Relaxed structures: Fd-3m SrPd2(100) on Fm-3m HfN(100)

4 cells of SrPd2(100) on 13 of HfN(100), with [01-1] along [015]; the film is strained by +3.9% and +3.9% in the plane and −4.7% along its normal. The learned potential PET-MAD placed the film on the substrate, for up to three pairs of terminations. DFT then relaxed up to 6 Å on each side of the interface, with the rest of the substrate held and the rest of the film rigid, and the same atoms of each slab alone.

The interface (78 Hf, 78 N, 48 Pd and 24 Sr atoms), relaxed in r2SCAN+rVV10:
228
Lattice="-9.5759 -6.3839 0 6.3839 -9.5759 0 0 0 38.4" pbc="T T F"
N -3.185 -12.768 7.226
N 0.007 -12.768 7.226
N -6.377 -9.576 7.226
N -3.185 -9.576 7.226
N 0.007 -9.576 7.226
N 3.199 -9.576 7.226
N -9.569 -6.384 7.226
N -6.377 -6.384 7.226
N -3.185 -6.384 7.226
N 0.007 -6.384 7.226
N 3.199 -6.384 7.226
N -3.185 -3.192 7.226
N 0.007 -3.192 7.226
Hf -1.591 -14.364 7.428
Hf -4.783 -11.172 7.428
Hf -1.591 -11.172 7.428
Hf 1.601 -11.172 7.428
Hf -7.975 -7.98 7.428
Hf -4.783 -7.98 7.428
Hf -1.591 -7.98 7.428
Hf 1.601 -7.98 7.428
Hf 4.793 -7.98 7.428
Hf -4.783 -4.788 7.428
Hf -1.591 -4.788 7.428
Hf 1.601 -4.788 7.428
Hf -1.591 -1.596 7.428
N -1.592 -14.364 9.566
Hf -3.19 -12.769 9.587
Hf 0.002 -12.769 9.587
N -4.784 -11.172 9.566
N -1.592 -11.172 9.566
N 1.6 -11.172 9.566
Hf -6.382 -9.577 9.587
Hf -3.19 -9.577 9.587
Hf 0.002 -9.577 9.587
Hf 3.194 -9.577 9.587
N -7.976 -7.98 9.566
N -4.784 -7.981 9.566
N -1.592 -7.981 9.566
N 1.6 -7.98 9.566
N 4.792 -7.981 9.566
Hf -9.574 -6.385 9.587
Hf -6.382 -6.385 9.587
Hf -3.19 -6.385 9.587
Hf 0.002 -6.385 9.587
Hf 3.194 -6.385 9.587
N -4.784 -4.788 9.566
N -1.592 -4.788 9.566
N 1.6 -4.788 9.566
Hf -3.19 -3.193 9.587
Hf 0.002 -3.193 9.587
N -1.592 -1.597 9.566
Hf -1.596 -14.364 11.839
N -3.192 -12.768 11.839
N 0 -12.768 11.839
Hf -4.788 -11.172 11.839
Hf -1.596 -11.172 11.839
Hf 1.596 -11.172 11.839
N -6.384 -9.576 11.839
N -3.192 -9.576 11.839
N 0 -9.576 11.839
N 3.192 -9.576 11.839
Hf -7.98 -7.98 11.839
Hf -4.788 -7.98 11.839
Hf -1.596 -7.98 11.839
Hf 1.596 -7.98 11.839
Hf 4.788 -7.98 11.839
N -6.384 -6.384 11.839
N -3.192 -6.384 11.839
N 0 -6.384 11.839
N 3.192 -6.384 11.839
Hf -4.788 -4.788 11.839
Hf -1.596 -4.788 11.839
Hf 1.596 -4.788 11.839
N -3.192 -3.192 11.839
N 0 -3.192 11.839
Hf -1.596 -1.596 11.839
N 0 0 11.839
N -1.596 -14.361 14.041
N -4.787 -11.174 14.034
N -1.596 -11.171 14.048
N 1.591 -11.174 14.042
N -7.98 -7.979 14.025
N -4.79 -7.977 14.03
N -1.591 -7.977 14.042
N 1.595 -7.98 14.048
N 4.786 -7.977 14.034
N -4.792 -4.786 14.039
N -1.594 -4.789 14.039
N 1.595 -4.79 14.04
N -1.596 -1.597 14.031
Hf -3.188 -12.765 14.132
Hf 0 -12.763 14.115
Hf -6.377 -9.579 14.11
Hf -3.194 -9.568 14.129
Hf 3.193 -9.583 14.129
Hf 6.375 -9.572 14.11
Hf -6.389 -6.379 14.126
Hf -3.186 -6.384 14.132
Hf -0.001 -6.387 14.116
Hf 3.187 -6.387 14.133
Hf -3.199 -3.191 14.134
Hf 0.004 -3.195 14.126
Hf 0 -9.576 14.153
Hf -1.613 -14.351 16.294
Hf -1.602 -11.163 16.338
Hf 1.601 -11.18 16.322
Hf -4.783 -11.145 16.304
Hf -7.982 -7.98 16.288
Hf -4.782 -7.981 16.3
Hf -1.602 -7.97 16.32
Hf 1.601 -7.987 16.337
Hf 4.783 -8.005 16.305
Hf -4.784 -4.772 16.316
Hf -1.602 -4.801 16.315
Hf 1.611 -4.798 16.292
Hf -1.603 -1.593 16.304
N -3.199 -12.762 16.438
N -0.011 -12.765 16.443
N -6.391 -6.369 16.393
N 0.009 -6.385 16.442
N 3.198 -6.387 16.435
N 0.005 -3.205 16.396
N -6.385 -9.568 16.451
N -3.193 -9.566 16.461
N 0 -9.575 16.461
N 3.192 -9.582 16.462
N -3.193 -6.38 16.466
N -3.193 -3.193 16.47
N -0.001 -0.006 16.453
N -1.615 -14.37 18.477
N -4.774 -11.196 18.535
N 1.556 -11.176 18.514
N -1.556 -7.974 18.515
N 4.775 -7.95 18.534
N -4.852 -7.917 18.49
Hf -6.417 -6.371 18.491
N 1.615 -4.782 18.475
Hf 0.032 -3.211 18.497
N -1.533 -1.659 18.497
Hf -3.218 -12.794 18.581
Hf 0.001 -9.576 18.584
N -7.981 -7.978 18.574
Hf 3.216 -6.351 18.575
N -4.777 -4.809 18.601
N -1.613 -4.766 18.591
N -1.628 -11.145 18.679
Hf 3.238 -9.61 18.695
Hf -6.381 -9.547 18.722
Hf -3.238 -9.532 18.689
N 1.626 -7.999 18.683
Hf -3.179 -6.383 18.665
Hf 0.021 -6.376 18.742
Hf -3.208 -3.186 18.665
Hf -0.003 -0.026 18.724
Hf -0.026 -12.777 18.75
Pd -1.952 -14.408 20.741
Pd 1.966 -4.682 20.748
Pd 2.73 -11.133 20.97
Pd -4.996 -9.579 21.037
Pd 5.005 -9.485 21.037
Pd -2.715 -7.948 20.96
Pd 0.44 -12.834 21.249
Pd -0.431 -6.217 21.239
Sr -2.174 -11.167 21.676
Sr 2.164 -7.925 21.672
Sr -5.475 -6.414 21.839
Sr -0.88 -3.046 21.844
Pd -3.92 -13.841 22.694
Pd -5.637 -11.611 22.694
Pd -7.204 -9.158 22.724
Pd -8.742 -6.718 22.727
Pd 0.799 -10.689 22.829
Pd -0.789 -8.368 22.829
Pd -2.48 -5.945 22.867
Pd -3.888 -3.555 22.866
Sr -0.874 -13.604 23.777
Sr 3.936 -10.265 23.757
Sr -3.924 -8.798 23.753
Sr 0.886 -5.466 23.774
Pd -3.588 -11.911 24.603
Pd -6.767 -7.16 24.625
Pd 3.6 -7.157 24.599
Pd 0.402 -2.33 24.629
Pd -1.208 -10.355 24.66
Pd 1.218 -8.711 24.665
Pd -4.42 -5.544 24.687
Pd -1.945 -3.946 24.683
Sr -3.223 -15.136 25.564
Sr 1.575 -11.942 25.587
Sr -6.339 -10.316 25.561
Sr -1.563 -7.126 25.588
Pd -1.589 -12.326 26.535
Pd -3.184 -9.932 26.535
Pd 3.199 -9.134 26.535
Pd -4.781 -7.538 26.535
Pd 1.604 -6.74 26.535
Pd -6.375 -5.144 26.535
Pd 0.007 -4.346 26.535
Pd -1.587 -1.953 26.535
Sr -4.782 -12.726 27.429
Sr 0.006 -9.534 27.429
Sr -7.974 -7.938 27.429
Sr -3.186 -4.746 27.429
Pd -1.974 -14.311 28.434
Pd 0.389 -12.739 28.44
Pd 2.814 -11.12 28.434
Pd -5.166 -9.523 28.434
Pd 5.177 -9.546 28.44
Pd -2.803 -7.95 28.44
Pd -0.378 -6.332 28.434
Pd 1.985 -4.758 28.44
Sr -2.39 -11.133 29.238
Sr 2.398 -7.941 29.238
Sr -5.582 -6.345 29.238
Sr -0.795 -3.153 29.238
Pd -4.016 -13.87 30.217
Pd -5.544 -11.573 30.214
Pd 0.772 -10.678 30.217
Pd -7.208 -9.082 30.217
Pd -0.756 -8.381 30.214
Pd -8.736 -6.785 30.214
Pd -2.42 -5.89 30.217
Pd -3.948 -3.593 30.214
Sr -0.788 -13.525 31.23
Sr 4 -10.333 31.23
Sr -3.98 -8.737 31.23
Sr 0.808 -5.545 31.23

The strained slab of Fd-3m SrPd2(100) alone (48 Pd and 24 Sr atoms), relaxed in r2SCAN+rVV10:
72
Lattice="-9.5759 -6.3839 0 6.3839 -9.5759 0 0 0 24" pbc="T T F"
Pd -1.969 -14.308 6.954
Pd 0.393 -12.733 6.954
Pd 2.819 -11.116 6.954
Pd -5.161 -9.519 6.954
Pd 5.18 -9.541 6.954
Pd -2.799 -7.945 6.954
Pd -0.373 -6.328 6.954
Pd 1.988 -4.753 6.954
Sr -2.391 -11.129 7.313
Sr 2.399 -7.936 7.31
Sr -5.58 -6.34 7.311
Sr -0.791 -3.147 7.309
Pd -4.003 -13.884 8.672
Pd -5.552 -11.559 8.672
Pd 0.785 -10.692 8.672
Pd -7.194 -9.097 8.673
Pd -0.765 -8.367 8.673
Pd -8.744 -6.771 8.672
Pd -2.406 -5.904 8.672
Pd -3.956 -3.579 8.673
Sr -0.788 -13.519 9.533
Sr 3.999 -10.327 9.532
Sr -3.981 -8.731 9.533
Sr 0.806 -5.539 9.532
Pd -3.546 -11.9 10.465
Pd -1.221 -10.35 10.464
Pd 1.242 -8.708 10.465
Pd 3.567 -7.158 10.465
Pd -6.738 -7.112 10.465
Pd -4.413 -5.562 10.465
Pd -1.95 -3.92 10.465
Pd 0.375 -2.37 10.465
Sr -3.183 -15.116 11.368
Sr 1.606 -11.923 11.368
Sr -6.375 -10.329 11.368
Sr -1.586 -7.136 11.369
Pd -1.586 -12.321 12.349
Pd -3.18 -9.928 12.349
Pd 3.202 -9.129 12.349
Pd -4.778 -7.533 12.349
Pd 1.608 -6.736 12.349
Pd -6.372 -5.14 12.349
Pd 0.01 -4.341 12.349
Pd -1.584 -1.948 12.349
Sr -4.779 -12.722 13.243
Sr 0.009 -9.53 13.243
Sr -7.971 -7.934 13.243
Sr -3.183 -4.742 13.243
Pd -1.97 -14.307 14.247
Pd 2.818 -11.115 14.247
Pd -5.162 -9.519 14.247
Pd -0.374 -6.327 14.247
Pd 0.392 -12.734 14.254
Pd 5.18 -9.542 14.254
Pd -2.8 -7.946 14.254
Pd 1.988 -4.754 14.254
Sr -2.387 -11.128 15.052
Sr 2.401 -7.936 15.052
Sr -5.579 -6.34 15.052
Sr -0.791 -3.148 15.052
Pd -4.012 -13.865 16.031
Pd -5.541 -11.569 16.028
Pd 0.776 -10.673 16.031
Pd -7.204 -9.077 16.031
Pd -0.753 -8.377 16.028
Pd -8.733 -6.78 16.028
Pd -2.417 -5.885 16.031
Pd -3.945 -3.589 16.028
Sr -0.785 -13.52 17.044
Sr 4.003 -10.328 17.044
Sr -3.977 -8.732 17.044
Sr 0.811 -5.54 17.044

The interface (78 Hf, 78 N, 48 Pd and 24 Sr atoms), relaxed in r2SCAN+rVV10:
228
Lattice="-9.5759 -6.3839 0 6.3839 -9.5759 0 0 0 38.4" pbc="T T F"
N -3.185 -12.768 7.124
N 0.007 -12.768 7.124
N -6.377 -9.576 7.124
N -3.185 -9.576 7.124
N 0.007 -9.576 7.124
N 3.199 -9.576 7.124
N -9.569 -6.384 7.124
N -6.377 -6.384 7.124
N -3.185 -6.384 7.124
N 0.007 -6.384 7.124
N 3.199 -6.384 7.124
N -3.185 -3.192 7.124
N 0.007 -3.192 7.124
Hf -1.591 -14.364 7.325
Hf -4.783 -11.172 7.325
Hf -1.591 -11.172 7.325
Hf 1.601 -11.172 7.325
Hf -7.975 -7.98 7.325
Hf -4.783 -7.98 7.325
Hf -1.591 -7.98 7.325
Hf 1.601 -7.98 7.325
Hf 4.793 -7.98 7.325
Hf -4.783 -4.788 7.325
Hf -1.591 -4.788 7.325
Hf 1.601 -4.788 7.325
Hf -1.591 -1.596 7.325
N -1.592 -14.364 9.463
Hf -3.19 -12.769 9.485
Hf 0.002 -12.769 9.485
N -4.784 -11.172 9.463
N -1.592 -11.172 9.463
N 1.6 -11.172 9.463
Hf -6.382 -9.577 9.485
Hf -3.19 -9.577 9.485
Hf 0.002 -9.577 9.485
Hf 3.194 -9.577 9.485
N -7.976 -7.98 9.463
N -4.784 -7.981 9.463
N -1.592 -7.981 9.463
N 1.6 -7.98 9.463
N 4.792 -7.981 9.463
Hf -9.574 -6.385 9.485
Hf -6.382 -6.385 9.485
Hf -3.19 -6.385 9.485
Hf 0.002 -6.385 9.485
Hf 3.194 -6.385 9.485
N -4.784 -4.788 9.463
N -1.592 -4.788 9.463
N 1.6 -4.788 9.463
Hf -3.19 -3.193 9.485
Hf 0.002 -3.193 9.485
N -1.592 -1.597 9.463
Hf -1.596 -14.364 11.736
N -3.192 -12.768 11.736
N 0 -12.768 11.736
Hf -4.788 -11.172 11.736
Hf -1.596 -11.172 11.736
Hf 1.596 -11.172 11.736
N -6.384 -9.576 11.736
N -3.192 -9.576 11.736
N 0 -9.576 11.736
N 3.192 -9.576 11.736
Hf -7.98 -7.98 11.736
Hf -4.788 -7.98 11.736
Hf -1.596 -7.98 11.736
Hf 1.596 -7.98 11.736
Hf 4.788 -7.98 11.736
N -6.384 -6.384 11.736
N -3.192 -6.384 11.736
N 0 -6.384 11.736
N 3.192 -6.384 11.736
Hf -4.788 -4.788 11.736
Hf -1.596 -4.788 11.736
Hf 1.596 -4.788 11.736
N -3.192 -3.192 11.736
N 0 -3.192 11.736
Hf -1.596 -1.596 11.736
N 0 0 11.736
N -1.596 -14.366 13.947
N -1.597 -11.177 13.945
N 1.595 -11.175 13.936
N -7.982 -7.984 13.929
N -4.787 -7.981 13.941
N -1.599 -7.982 13.941
N 1.599 -7.978 13.924
N 4.786 -7.984 13.934
N -4.791 -4.792 13.931
N -1.593 -4.79 13.924
N 1.593 -4.787 13.935
N -1.595 -1.596 13.921
Hf -3.195 -12.773 14.018
Hf -0.001 -12.773 14.023
N -4.79 -11.172 13.95
Hf -6.381 -9.576 14.023
Hf -3.193 -9.581 14.018
Hf -0.002 -9.578 14.009
Hf 3.19 -9.579 14.018
Hf -9.572 -6.381 14.014
Hf -6.387 -6.387 14.031
Hf -3.195 -6.382 14.025
Hf 0.001 -6.39 14.013
Hf 3.193 -6.382 14.023
Hf -3.196 -3.196 14.009
Hf -0.001 -3.19 14.029
Hf -1.613 -14.362 16.204
Hf -4.776 -11.178 16.199
Hf -1.601 -11.181 16.247
Hf 1.584 -11.19 16.182
Hf -7.974 -7.969 16.192
Hf -4.783 -7.983 16.236
Hf -1.59 -7.989 16.186
Hf 1.589 -7.987 16.185
Hf 4.789 -7.981 16.216
Hf -4.784 -4.787 16.201
Hf -1.607 -4.788 16.185
Hf 1.604 -4.789 16.214
Hf -1.608 -1.598 16.174
N -0.007 -12.774 16.343
N -6.38 -9.573 16.337
N -3.188 -9.579 16.346
N -0.002 -9.59 16.343
N 3.181 -9.583 16.281
N 6.375 -9.579 16.339
N -6.38 -6.38 16.34
N -3.191 -6.391 16.318
N -0.002 -6.381 16.311
N 3.191 -6.39 16.331
N 0.004 -3.191 16.271
N -3.192 -12.774 16.36
N -3.196 -3.196 16.351
N -4.778 -11.177 18.33
N -1.591 -7.998 18.334
N -1.586 -14.353 18.375
N 1.571 -11.175 18.362
Hf 3.179 -9.618 18.389
Hf -0.027 -3.161 18.354
N -1.586 -1.604 18.441
Hf 0.041 -12.805 18.505
Hf -6.389 -9.564 18.505
Hf -3.175 -9.576 18.529
Hf 0.047 -9.557 18.536
N -7.984 -7.991 18.46
N 1.611 -7.981 18.451
N 4.734 -8.017 18.537
Hf -6.406 -6.392 18.483
Hf 0.016 -6.383 18.471
Hf 3.159 -6.387 18.485
Hf -3.151 -6.342 18.457
N -4.772 -4.807 18.481
N -1.591 -4.758 18.467
Hf -0.02 -0.046 18.541
Hf -3.236 -12.812 18.575
N -1.583 -11.189 18.567
N -4.782 -7.957 18.583
N 1.565 -4.777 18.573
Hf -3.164 -3.208 18.573
Pd -4.873 -11.168 20.413
Pd -1.33 -7.784 20.416
Pd -1.895 -14.614 20.471
Pd 1.925 -11.372 20.507
Sr -1.382 -11.388 21.343
Sr 1.029 -4.431 21.307
Sr 3.949 -8.572 21.423
Sr -4.442 -7.586 21.401
Pd -2.33 -2.237 22.2
Pd 0.152 -0.647 22.189
Pd 0.809 -7.221 22.259
Pd -4.733 -3.846 22.279
Pd -6.947 -5.658 22.535
Pd 3.37 -5.643 22.493
Pd -3.959 -10.342 22.667
Pd -1.522 -8.699 22.732
Sr -1.949 -5.482 23.057
Sr -3.321 -13.493 23.33
Sr 1.323 -10.264 23.332
Sr -6.774 -8.776 23.46
Pd -0.283 -2.78 24.081
Pd -0.285 -13.068 24.19
Pd 4.544 -9.916 24.171
Pd 2.873 -7.604 24.246
Pd -4.966 -5.899 24.242
Pd 1.26 -5.187 24.23
Pd -3.559 -8.271 24.325
Pd -1.896 -10.749 24.376
Sr -3.448 -3.155 25.114
Sr -0.272 -7.859 25.247
Sr -8.294 -6.354 25.211
Sr -5.093 -11.21 25.29
Pd -2.283 -12.73 26.131
Pd 0.111 -11.134 26.131
Pd 2.505 -9.538 26.131
Pd -5.475 -7.942 26.131
Pd 4.899 -7.942 26.131
Pd -3.081 -6.346 26.131
Pd -0.687 -4.75 26.131
Pd 1.707 -3.154 26.131
Sr -2.725 -9.476 27.071
Sr 2.063 -6.285 27.071
Sr -5.917 -4.689 27.071
Sr -1.129 -1.497 27.071
Pd -2.678 -14.726 27.984
Pd -4.245 -12.375 28.021
Pd 2.11 -11.534 27.984
Pd -5.87 -9.938 27.984
Pd 0.543 -9.183 28.021
Pd -7.437 -7.587 28.021
Pd -1.082 -6.747 27.984
Pd -2.649 -4.395 28.021
Sr -1.155 -11.828 28.91
Sr 3.633 -8.636 28.91
Sr -4.347 -7.04 28.91
Sr 0.441 -3.848 28.91
Pd -3.849 -10.375 29.783
Pd -1.463 -8.781 29.776
Pd 0.939 -7.183 29.783
Pd -7.04 -5.587 29.783
Pd 3.325 -5.589 29.776
Pd -4.655 -3.993 29.776
Pd -2.253 -2.395 29.783
Pd 0.133 -0.801 29.776
Sr -3.37 -13.696 30.998
Sr 1.418 -10.504 30.998
Sr -6.561 -8.908 30.998
Sr -1.774 -5.716 30.998
Pd -0.316 -13.08 31.395
Pd 4.471 -9.888 31.395
Pd -3.508 -8.292 31.395
Pd 1.28 -5.1 31.395

The strained slab of Fd-3m SrPd2(100) alone (48 Pd and 24 Sr atoms), relaxed in r2SCAN+rVV10:
72
Lattice="-9.5759 -6.3839 0 6.3839 -9.5759 0 0 0 24" pbc="T T F"
Pd -2.687 -14.765 6.69
Pd 2.104 -11.572 6.689
Pd -5.878 -9.978 6.689
Pd -1.089 -6.785 6.69
Sr -0.966 -12.157 7.126
Sr 3.815 -8.955 7.128
Sr -4.159 -7.369 7.125
Sr 0.626 -4.174 7.128
Pd -3.839 -10.436 8.333
Pd -1.451 -8.844 8.333
Pd 0.95 -7.244 8.333
Pd 3.337 -5.653 8.332
Pd -7.031 -5.647 8.333
Pd -4.643 -4.056 8.332
Pd -2.243 -2.455 8.334
Pd 0.144 -0.864 8.333
Sr -3.513 -13.522 9.21
Sr 1.274 -10.332 9.21
Sr -6.706 -8.734 9.209
Sr -1.919 -5.544 9.21
Pd -0.28 -13.187 10.116
Pd -1.841 -10.844 10.112
Pd 4.508 -9.994 10.116
Pd -3.472 -8.399 10.116
Pd 2.947 -7.652 10.112
Pd -5.033 -6.056 10.111
Pd 1.316 -5.207 10.116
Pd -0.245 -2.865 10.112
Sr -5.08 -11.175 11.064
Sr -0.291 -7.984 11.065
Sr -8.272 -6.387 11.064
Sr -3.483 -3.195 11.065
Pd -2.266 -12.8 12.001
Pd 0.128 -11.204 12.001
Pd 2.522 -9.608 12.001
Pd -5.458 -8.012 12.001
Pd 4.916 -8.012 12.001
Pd -3.064 -6.416 12.001
Pd -0.67 -4.82 12.001
Pd 1.724 -3.224 12.001
Sr -2.708 -9.547 12.942
Sr 2.08 -6.355 12.942
Sr -5.9 -4.759 12.942
Sr -1.112 -1.567 12.942
Pd -2.661 -14.797 13.855
Pd -4.228 -12.446 13.892
Pd 2.127 -11.605 13.855
Pd -5.853 -10.009 13.855
Pd 0.56 -9.254 13.892
Pd -7.42 -7.658 13.892
Pd -1.065 -6.817 13.855
Pd -2.632 -4.466 13.892
Sr -1.138 -11.899 14.78
Sr 3.65 -8.707 14.78
Sr -4.33 -7.111 14.78
Sr 0.458 -3.919 14.78
Pd -1.446 -8.851 15.646
Pd 3.342 -5.659 15.646
Pd -4.638 -4.063 15.646
Pd 0.15 -0.871 15.646
Pd -3.832 -10.445 15.653
Pd 0.957 -7.253 15.653
Pd -7.023 -5.657 15.653
Pd -2.236 -2.465 15.653
Sr -3.352 -13.766 16.869
Sr 1.436 -10.574 16.869
Sr -6.544 -8.978 16.869
Sr -1.756 -5.786 16.869
Pd -0.299 -13.151 17.266
Pd 4.489 -9.959 17.266
Pd -3.491 -8.363 17.266
Pd 1.297 -5.171 17.266

The interface (78 Hf, 78 N, 48 Pd and 24 Sr atoms), relaxed in r2SCAN+rVV10:
228
Lattice="-9.5759 -6.3839 0 6.3839 -9.5759 0 0 0 38.4" pbc="T T F"
N -3.185 -12.768 7.422
N 0.007 -12.768 7.422
N -6.377 -9.576 7.422
N -3.185 -9.576 7.422
N 0.007 -9.576 7.422
N 3.199 -9.576 7.422
N -9.569 -6.384 7.422
N -6.377 -6.384 7.422
N -3.185 -6.384 7.422
N 0.007 -6.384 7.422
N 3.199 -6.384 7.422
N -3.185 -3.192 7.422
N 0.007 -3.192 7.422
Hf -1.591 -14.364 7.623
Hf -4.783 -11.172 7.623
Hf -1.591 -11.172 7.623
Hf 1.601 -11.172 7.623
Hf -7.975 -7.98 7.623
Hf -4.783 -7.98 7.623
Hf -1.591 -7.98 7.623
Hf 1.601 -7.98 7.623
Hf 4.793 -7.98 7.623
Hf -4.783 -4.788 7.623
Hf -1.591 -4.788 7.623
Hf 1.601 -4.788 7.623
Hf -1.591 -1.596 7.623
N -1.592 -14.364 9.761
Hf -3.19 -12.769 9.782
Hf 0.002 -12.769 9.782
N -4.784 -11.172 9.761
N -1.592 -11.172 9.761
N 1.6 -11.172 9.761
Hf -6.382 -9.577 9.782
Hf -3.19 -9.577 9.782
Hf 0.002 -9.577 9.782
Hf 3.194 -9.577 9.782
N -7.976 -7.98 9.761
N -4.784 -7.981 9.761
N -1.592 -7.981 9.761
N 1.6 -7.98 9.761
N 4.792 -7.981 9.761
Hf -9.574 -6.385 9.782
Hf -6.382 -6.385 9.782
Hf -3.19 -6.385 9.782
Hf 0.002 -6.385 9.782
Hf 3.194 -6.385 9.782
N -4.784 -4.788 9.761
N -1.592 -4.788 9.761
N 1.6 -4.788 9.761
Hf -3.19 -3.193 9.782
Hf 0.002 -3.193 9.782
N -1.592 -1.597 9.761
Hf -1.596 -14.364 12.034
N -3.192 -12.768 12.034
N 0 -12.768 12.034
Hf -4.788 -11.172 12.034
Hf -1.596 -11.172 12.034
Hf 1.596 -11.172 12.034
N -6.384 -9.576 12.034
N -3.192 -9.576 12.034
N 0 -9.576 12.034
N 3.192 -9.576 12.034
Hf -7.98 -7.98 12.034
Hf -4.788 -7.98 12.034
Hf -1.596 -7.98 12.034
Hf 1.596 -7.98 12.034
Hf 4.788 -7.98 12.034
N -6.384 -6.384 12.034
N -3.192 -6.384 12.034
N 0 -6.384 12.034
N 3.192 -6.384 12.034
Hf -4.788 -4.788 12.034
Hf -1.596 -4.788 12.034
Hf 1.596 -4.788 12.034
N -3.192 -3.192 12.034
N 0 -3.192 12.034
Hf -1.596 -1.596 12.034
N 0 0 12.034
N -1.6 -14.363 14.242
N -4.786 -11.165 14.241
N -1.596 -11.17 14.236
N 1.595 -11.176 14.241
N -7.985 -7.98 14.233
N -4.787 -7.981 14.239
N -1.592 -7.979 14.242
N 1.595 -7.977 14.241
N 4.79 -7.98 14.241
N -4.789 -4.785 14.238
N -1.591 -4.786 14.232
N 1.592 -4.784 14.235
N -1.593 -1.598 14.236
Hf -3.195 -12.76 14.325
Hf -0.008 -12.769 14.338
Hf -6.386 -9.573 14.325
Hf -3.184 -9.572 14.339
Hf 0.004 -9.582 14.324
Hf 3.184 -9.567 14.321
Hf 6.38 -9.574 14.324
Hf -6.377 -6.378 14.317
Hf -3.2 -6.388 14.316
Hf 0.003 -6.384 14.323
Hf 3.201 -6.389 14.319
Hf -3.19 -3.194 14.326
Hf -0.001 -3.19 14.254
Hf -1.6 -14.355 16.547
Hf -4.783 -11.179 16.546
Hf -1.595 -11.169 16.51
Hf 1.591 -11.16 16.545
Hf -8.008 -7.985 16.497
Hf -4.778 -7.959 16.515
Hf -1.592 -7.983 16.544
Hf 1.608 -7.989 16.514
Hf 4.778 -7.963 16.514
Hf -4.796 -4.804 16.514
Hf -1.571 -4.778 16.496
Hf 1.591 -4.759 16.505
N -0.001 -3.19 16.521
Hf -1.589 -1.618 16.507
N 0.005 -12.771 16.639
N -6.379 -9.562 16.564
N -3.196 -9.568 16.636
N 3.199 -9.585 16.645
N 6.372 -9.57 16.559
N -6.398 -6.385 16.647
N -3.178 -6.379 16.649
N 0.013 -6.383 16.552
N -3.197 -3.2 16.564
N -3.197 -12.767 16.678
N 0.007 -9.57 16.674
N 3.186 -6.368 16.651
Hf 0.043 -6.305 18.643
N -1.593 -11.168 18.685
Hf -6.472 -9.509 18.656
N -8.033 -7.994 18.723
N 1.594 -7.963 18.746
N 4.788 -7.987 18.741
N -4.786 -4.78 18.745
N -1.542 -4.768 18.722
Hf -3.107 -3.257 18.656
Hf -0.043 -0.071 18.657
N -1.625 -14.389 18.837
Hf -0.047 -12.774 18.803
N 1.628 -11.206 18.808
N -4.817 -11.128 18.806
Hf -3.134 -9.56 18.797
N -4.788 -7.985 18.755
N -1.563 -7.945 18.838
N 1.57 -4.734 18.765
N -1.572 -1.643 18.771
Hf -3.225 -12.722 18.933
Hf 0.033 -9.614 18.932
Hf 3.196 -9.519 18.861
Hf -6.328 -6.389 18.891
Hf -3.248 -6.375 18.904
Hf 3.19 -6.428 18.879
Hf 0.001 -3.187 19.392
Sr 2.154 -11.715 21.322
Sr -5.281 -10.556 21.32
Sr -2.085 -14.934 21.369
Sr -1.038 -7.346 21.368
Pd 2.064 -8.74 21.593
Pd 4.402 -7.135 21.592
Pd -2.653 -11.953 21.703
Pd -0.467 -10.308 21.722
Pd -5.966 -7.09 21.71
Pd -3.536 -5.588 21.708
Pd -1.177 -3.938 21.75
Pd 1.243 -2.365 21.729
Sr 4.892 -10.359 22.743
Sr 1.55 -5.504 22.74
Sr 0.153 -13.553 23.062
Sr -3.294 -8.697 23.061
Pd -6.352 -9.13 23.713
Pd -3.16 -3.55 23.721
Pd -3.175 -13.895 23.756
Pd -4.692 -11.61 23.803
Pd 1.571 -10.639 23.8
Pd 0.055 -8.354 23.762
Pd -7.882 -6.813 23.783
Pd -1.627 -5.871 23.78
Sr 3.226 -7.93 24.633
Sr 0.035 -3.143 24.703
Sr -1.565 -11.122 24.757
Sr -4.756 -6.334 24.804
Pd -1.172 -14.324 25.621
Pd 1.252 -12.698 25.638
Pd 3.651 -11.097 25.56
Pd -4.38 -9.547 25.64
Pd 6 -9.549 25.564
Pd -1.955 -7.925 25.62
Pd 0.45 -6.312 25.565
Pd 2.801 -4.768 25.559
Sr -3.956 -12.721 26.576
Sr 0.832 -9.529 26.576
Sr -7.148 -7.933 26.576
Sr -2.361 -4.741 26.576
Pd -0.743 -12.35 27.515
Pd -2.379 -9.898 27.513
Pd 4.045 -9.158 27.515
Pd -3.935 -7.562 27.515
Pd 2.409 -6.706 27.513
Pd -5.571 -5.11 27.513
Pd 0.853 -4.37 27.515
Pd -0.783 -1.918 27.513
Sr -2.361 -15.117 28.417
Sr 2.427 -11.925 28.417
Sr -5.553 -10.329 28.417
Sr -0.765 -7.136 28.417
Pd -2.74 -11.908 29.283
Pd -0.386 -10.337 29.284
Pd 2.048 -8.716 29.283
Pd -5.932 -7.12 29.283
Pd 4.402 -7.145 29.284
Pd -3.578 -5.549 29.284
Pd -1.144 -3.928 29.283
Pd 1.21 -2.357 29.284
Sr 0.03 -13.514 30.629
Sr 4.818 -10.322 30.629
Sr -3.162 -8.726 30.629
Sr 1.626 -5.535 30.629
Pd -3.143 -13.942 31.015
Pd -4.774 -11.493 31.02
Pd 1.645 -10.75 31.015
Pd -6.335 -9.154 31.015
Pd 0.014 -8.301 31.02
Pd -7.966 -6.705 31.02
Pd -1.547 -5.962 31.015
Pd -3.178 -3.513 31.02
